Relaxed crystal structures

Cu2Se (P43212), relaxed in PBEsol:
{"group": "P4_32_12", "cell": {"a": 4.258, "c": 10.435}, "sites": [["Cu", "8b", 0.0613, 0.388, 0.0822], ["Se", "4a", 0.8964, 0.8964, 0]]}

Cu7Se4 (P-43m), relaxed in r2SCAN:
{"group": "P-43m", "cell": {"a": 5.704}, "sites": [["Cu", "1b", 0.5, 0.5, 0.5], ["Cu", "3c", 0, 0.5, 0.5], ["Cu", "3d", 0.5, 0, 0], ["Se", "4e", 0.2458, 0.2458, 0.2458]]}

Cu2Se (C2/c), relaxed in r2SCAN:
{"group": "C2/c", "cell": {"a": 4.363, "b": 7.058, "c": 7.145, "beta": 83.55}, "sites": [["Cu", "8f", 0.118, 0.6333, 0.4008], ["Se", "4e", 0, 0.3396, 0.25]]}

Cu12Sb4Se13 (I-43m), relaxed in r2SCAN:
{"group": "I-43m", "cell": {"a": 10.815}, "sites": [["Cu", "12d", 0.25, 0.5, 0], ["Cu", "12e", 0.2217, 0, 0], ["Sb", "8c", 0.2728, 0.2728, 0.2728], ["Se", "24g", 0.116, 0.116, 0.3655], ["Se", "2a", 0, 0, 0]]}

Cu15Se8 (P21), relaxed in r2SCAN:
{"group": "P2_1", "cell": {"a": 8.487, "b": 10.898, "c": 8.384, "beta": 90.21}, "sites": [["Cu", "2a", 0.7032, 0.0754, 0.026], ["Cu", "2a", 0.197, 0.0892, 0.5396], ["Cu", "2a", 0.698, 0.0818, 0.533], ["Cu", "2a", 0.2097, 0.3298, 0.444], ["Cu", "2a", 0.7019, 0.3285, 0.4441], ["Cu", "2a", 0.2064, 0.3483, 0.9518], ["Cu", "2a", 0.7029, 0.3297, 0.9503], ["Cu", "2a", 0.0503, 0.1617, 0.2824], ["Cu", "2a", 0.5454, 0.1643, 0.2747], ["Cu", "2a", 0.0489, 0.1721, 0.7904], ["Cu", "2a", 0.5446, 0.1673, 0.787], ["Cu", "2a", 0.4488, 0.4161, 0.2933], ["Cu", "2a", 0.9539, 0.4247, 0.2891], ["Cu", "2a", 0.4609, 0.4246, 0.7999], ["Cu", "2a", 0.9528, 0.4161, 0.7939], ["Se", "2a", 0.4503, 0.0012, 0.4597], ["Se", "2a", 0.9549, -0.0018, 0.4589], ["Se", "2a", 0.4485, 0.0031, 0.9541], ["Se", "2a", 0.973, 0.0098, 0.969], ["Se", "2a", 0.2899, 0.2472, 0.1976], ["Se", "2a", 0.796, 0.2474, 0.2026], ["Se", "2a", 0.293, 0.2556, 0.7087], ["Se", "2a", 0.7912, 0.2487, 0.7032]]}

Cu29Se16 (Pm), relaxed in r2SCAN:
{"group": "Pm", "cell": {"a": 8.231, "b": 8.358, "c": 11.191, "beta": 90.02}, "sites": [["Cu", "1a", 0, 0, 0.62], ["Cu", "1a", 0.0225, 0, 0.1694], ["Cu", "1a", 0.5097, 0, 0.333], ["Cu", "1b", 1.0177, 0.5, 0.8551], ["Cu", "1b", 0.5111, 0.5, 0.6689], ["Cu", "1a", 0.0222, 0, 0.404], ["Cu", "1a", 0.525, 0, 0.0836], ["Cu", "1b", 1.0045, 0.5, 0.5726], ["Cu", "1b", 0.5112, 0.5, 0.9233], ["Cu", "1a", 0.4531, 0, 0.6826], ["Cu", "1a", 0.9503, 0, 0.8368], ["Cu", "1b", 0.5838, 0.5, 0.327], ["Cu", "1b", 0.0838, 0.5, 0.1824], ["Cu", "2c", 0.1566, 0.2372, 0.5371], ["Cu", "2c", 0.6683, 0.2351, 0.9581], ["Cu", "2c", 0.8595, 0.261, 0.4556], ["Cu", "2c", 0.3752, 0.2611, 0.0414], ["Cu", "2c", 0.2352, 0.1521, 0.8376], ["Cu", "2c", 0.7375, 0.1509, 0.6819], ["Cu", "2c", 0.7945, 0.349, 0.177], ["Cu", "2c", 0.2977, 0.3492, 0.3347], ["Se", "1a", 0.2409, 0, 0.0207], ["Se", "1a", 0.7295, 0, 0.4893], ["Se", "1b", 0.7915, 0.5, 0.9917], ["Se", "1b", 0.2901, 0.5, 0.5198], ["Se", "1a", 0.3089, 0, 0.4959], ["Se", "1a", 0.8071, 0, 0.0195], ["Se", "1b", 0.7227, 0.5, 0.5152], ["Se", "1b", 0.2311, 0.5, 0.9992], ["Se", "2c", 0.028, 0.2481, 0.2786], ["Se", "2c", 0.5251, 0.248, 0.2276], ["Se", "2c", 1.0082, 0.2606, 0.7316], ["Se", "2c", 0.5027, 0.2543, 0.78]]}

Cu29Se16 (Pm), relaxed in r2SCAN:
{"group": "Pm", "cell": {"a": 8.273, "b": 8.379, "c": 11.06, "beta": 89.6}, "sites": [["Cu", "1a", 0.0107, 0, 0.4621], ["Cu", "1a", 0.0256, 0, 0.2107], ["Cu", "1a", 0.5006, 0, 0.3851], ["Cu", "1b", 0.9878, 0.5, 0.867], ["Cu", "1b", 0.5065, 0.5, 0.7101], ["Cu", "1b", 0.0845, 0.5, 0.2189], ["Cu", "1a", 0.5288, 0, 0.111], ["Cu", "1b", -0.0001, 0.5, 0.6202], ["Cu", "1b", 0.5153, 0.5, 0.9645], ["Cu", "1a", 0.4476, 0, 0.7202], ["Cu", "1a", 0.9406, 0, 0.8647], ["Cu", "1b", 0.5876, 0.5, 0.3679], ["Cu", "1b", 0.4011, 0.5, 0.1924], ["Cu", "2c", 0.1472, 0.2402, 0.5715], ["Cu", "2c", 0.6801, 0.2321, 0.9846], ["Cu", "2c", 0.8541, 0.2643, 0.4927], ["Cu", "2c", 0.3817, 0.2568, 0.0609], ["Cu", "2c", 0.2251, 0.1498, 0.8706], ["Cu", "2c", 0.7314, 0.1501, 0.718], ["Cu", "2c", 0.8028, 0.3492, 0.2225], ["Cu", "2c", 0.3057, 0.3455, 0.3797], ["Se", "1a", 0.2422, 0, 0.058], ["Se", "1a", 0.7287, 0, 0.5276], ["Se", "1b", 0.7934, 0.5, 0.0322], ["Se", "1b", 0.2862, 0.5, 0.5637], ["Se", "1a", 0.2944, 0, 0.5384], ["Se", "1a", 0.8123, 0, 0.058], ["Se", "1b", 0.719, 0.5, 0.5567], ["Se", "1b", 0.2182, 0.5, 0.0231], ["Se", "2c", 0.0355, 0.2464, 0.3209], ["Se", "2c", 0.531, 0.2418, 0.2623], ["Se", "2c", 0.001, 0.2512, 0.7629], ["Se", "2c", 0.4961, 0.2535, 0.8185]]}

Cu29Se16 (P1), relaxed in r2SCAN:
{"group": "P1", "cell": {"a": 7.975, "b": 13.826, "c": 7.651, "alpha": 107.48, "beta": 90.17, "gamma": 89.92}, "sites": [["Se", "1a", 0, 0, 0], ["Se", "1a", 0.5157, -0.0106, -0.0281], ["Se", "1a", 0.2806, 0.2422, -0.0328], ["Se", "1a", 0.7679, 0.2186, -0.0041], ["Se", "1a", 0.0153, 0.4799, -0.0409], ["Se", "1a", 0.5255, 0.4853, -0.0278], ["Se", "1a", 0.2887, 0.738, -0.0195], ["Se", "1a", 0.7986, 0.7397, -0.0451], ["Se", "1a", 0.0241, 0.248, 0.5426], ["Se", "1a", 0.5138, 0.2523, 0.5139], ["Se", "1a", 0.2858, 0.4857, 0.5132], ["Se", "1a", 0.7481, 0.4894, 0.5164], ["Se", "1a", 0.0152, 0.7544, 0.5089], ["Se", "1a", 0.518, 0.7458, 0.5301], ["Se", "1a", 0.2592, -0.0139, 0.5139], ["Se", "1a", 0.7809, -0.0177, 0.5049], ["Cu", "1a", -0.0196, 0.1782, 0.2113], ["Cu", "1a", 0.5524, 0.1534, 0.194], ["Cu", "1a", 0.1928, 0.4637, 0.2083], ["Cu", "1a", 0.834, 0.4635, 0.2047], ["Cu", "1a", 0.0203, 0.6397, 0.2082], ["Cu", "1a", 0.5062, 0.691, 0.1995], ["Cu", "1a", 0.3197, 0.9555, 0.1888], ["Cu", "1a", 0.7322, 0.9842, 0.1894], ["Cu", "1a", 0.0267, 0.013, 0.3231], ["Cu", "1a", 0.5165, 0.0653, 0.4553], ["Cu", "1a", 0.3216, 0.3056, 0.2929], ["Cu", "1a", 0.7289, 0.3137, 0.3173], ["Cu", "1a", 0.0141, 0.5699, 0.4857], ["Cu", "1a", 0.515, 0.5107, 0.3005], ["Cu", "1a", 0.2223, 0.8038, 0.3085], ["Cu", "1a", 0.8167, 0.803, 0.2836], ["Cu", "1a", 0.0435, 0.8413, 0.0511], ["Cu", "1a", 0.5475, 0.8284, 1.0343], ["Cu", "1a", 0.2581, 0.0926, 0.0475], ["Cu", "1a", 0.0148, 0.3152, 0.0393], ["Cu", "1a", 0.5393, 0.332, 0.0489], ["Cu", "1a", 0.2738, 0.5757, 1.0182], ["Cu", "1a", 0.7598, 0.5896, 0.026], ["Cu", "1a", 0.5226, 0.881, 0.3986], ["Cu", "1a", 0.2571, 0.1486, 0.407], ["Cu", "1a", 0.7785, 0.1543, 0.4577], ["Cu", "1a", 0.022, 0.3807, 0.4097], ["Cu", "1a", 0.2794, 0.6454, 0.417], ["Cu", "1a", 0.7518, 0.6465, 0.3999]]}

Cu2Se (P21/c), relaxed in r2SCAN:
{"group": "P2_1/c", "cell": {"a": 7.418, "b": 4.285, "c": 6.816, "beta": 107.8}, "sites": [["Cu", "4e", 0.0594, 0.0844, 0.3451], ["Cu", "4e", 0.1895, 0.5773, 0.5455], ["Se", "4e", 0.2764, 0.0607, 0.7352]]}

Cu29Se16 (P-1), relaxed in r2SCAN:
{"group": "P-1", "cell": {"a": 7.578, "b": 8.278, "c": 13.375, "alpha": 89.69, "beta": 75.54, "gamma": 89.85}, "sites": [["Cu", "1a", 0, 0, 0], ["Cu", "2i", 0.0834, 0.9671, 0.7146], ["Cu", "2i", 0.0885, 0.4589, 0.7325], ["Cu", "2i", 0.1024, 0.723, 0.8301], ["Cu", "2i", 0.1178, 0.1887, 0.8362], ["Cu", "2i", 0.1348, 0.4593, 0.9217], ["Cu", "2i", 0.1535, 0.7309, 0.0167], ["Cu", "2i", 0.1931, 0.2266, 0.0335], ["Cu", "2i", 0.3217, 0.2817, 0.4639], ["Cu", "2i", 0.3324, 0.7817, 0.4812], ["Cu", "2i", 0.3613, 0.5198, 0.5804], ["Cu", "2i", 0.3719, 0.0531, 0.5813], ["Cu", "2i", 0.3793, 0.7836, 0.6733], ["Cu", "2i", 0.4161, 0.0258, 0.7772], ["Cu", "2i", 0.4194, 0.5193, 0.7723], ["Se", "2i", 0.0915, 0.7108, 0.6312], ["Se", "2i", 0.1121, 0.2281, 0.6292], ["Se", "2i", 0.1561, 0.9787, 0.1294], ["Se", "2i", 0.159, 0.4856, 0.118], ["Se", "2i", 0.3475, 0.0221, 0.3791], ["Se", "2i", 0.3509, 0.5344, 0.382], ["Se", "2i", 0.3966, 0.7684, 0.8653], ["Se", "2i", 0.4015, 0.2697, 0.8684]]}

Cu7Se4 (P-1), relaxed in r2SCAN:
{"group": "P-1", "cell": {"a": 4.104, "b": 6.815, "c": 7.667, "alpha": 79.54, "beta": 75.35, "gamma": 86.62}, "sites": [["Cu", "1c", 0, 0.5, 0], ["Cu", "2i", 0.1368, 0.7482, 0.1728], ["Cu", "2i", 0.2658, 0.137, 0.0539], ["Cu", "2i", 0.3316, 0.7804, 0.7688], ["Se", "2i", 0.1269, 0.3818, 0.277], ["Se", "2i", 0.4218, 0.1254, 0.7316]]}

Cu7Se4 (R-3m), relaxed in r2SCAN:
{"group": "R-3m", "cell": {"a": 7.956, "c": 21.86}, "sites": [["Cu", "6c", 0, 0, 0.0594], ["Cu", "18h", 0.1525, 0.8475, 0.6811], ["Cu", "18h", 0.1553, 0.8447, 0.3956], ["Se", "6c", 0, 0, 0.2564], ["Se", "18h", 0.164, 0.836, 0.0953]]}
